Relaxed structures: HfSe2 on MgAl2Se4

In the stack, the two sheets are strained by up to about 3% to share a cell.

The stack (Al14Hf7Mg7Se42), relaxed in r2SCAN+rVV10:
70
Lattice="10.085 0 0 -5.0425 8.7339 0 0 0 30.2324" pbc="T T F"
Se 0 0 6.979
Se 6.484 1.248 6.978
Se 2.881 2.495 6.978
Se -0.72 3.742 6.977
Se 5.762 4.991 6.978
Se 2.161 6.239 6.977
Se -1.442 7.486 6.977
Al 4.322 0.831 8.058
Al 0.72 2.079 8.059
Al 7.204 3.327 8.057
Al 3.601 4.575 8.058
Al 0 5.822 8.059
Al -3.602 7.07 8.059
Al 2.882 8.318 8.059
Se 4.323 0.836 10.336
Se 0.717 2.078 10.338
Se 7.199 3.326 10.335
Se 3.605 4.571 10.336
Se 0.001 5.823 10.338
Se -3.602 7.073 10.337
Se 2.884 8.316 10.337
Mg 0 -0.001 11.797
Mg 6.489 1.242 11.786
Mg 2.871 2.496 11.789
Mg -0.732 3.737 11.789
Mg 5.766 4.998 11.787
Mg 2.176 6.233 11.792
Mg -1.44 7.503 11.79
Se 2.16 0.417 13.24
Se 8.645 1.662 13.239
Se 5.042 2.911 13.233
Se 1.437 4.159 13.24
Se -2.161 5.411 13.238
Se 4.325 6.655 13.241
Se 0.724 7.899 13.237
Al 2.161 0.412 15.517
Al 8.65 1.666 15.517
Al 5.04 2.912 15.511
Al 1.439 4.159 15.518
Al -2.161 5.408 15.516
Al 4.319 6.657 15.518
Al 0.722 7.898 15.515
Se 0.001 0.001 16.599
Se 6.487 1.25 16.578
Se 2.879 2.488 16.59
Se -0.723 3.748 16.599
Se 5.757 4.992 16.589
Se 2.163 6.237 16.601
Se -1.437 7.485 16.597
Se -0.41 2.246 20.138
Se 3.194 3.504 20.146
Se 6.8 4.742 20.146
Se 0.307 5.991 20.134
Se 3.911 7.239 20.137
Se -2.574 8.491 20.139
Se 6.068 1 20.157
Hf 0.31 0.17 21.674
Hf 3.91 1.418 21.675
Hf 7.515 2.666 21.675
Hf 1.029 3.913 21.67
Hf 4.632 5.162 21.674
Hf -1.85 6.409 21.673
Hf 1.751 7.654 21.673
Se 8.235 0.585 23.205
Se 1.749 1.835 23.205
Se 5.353 3.083 23.205
Se -1.128 4.328 23.205
Se 2.47 5.578 23.205
Se 6.073 6.825 23.204
Se -0.412 8.069 23.206
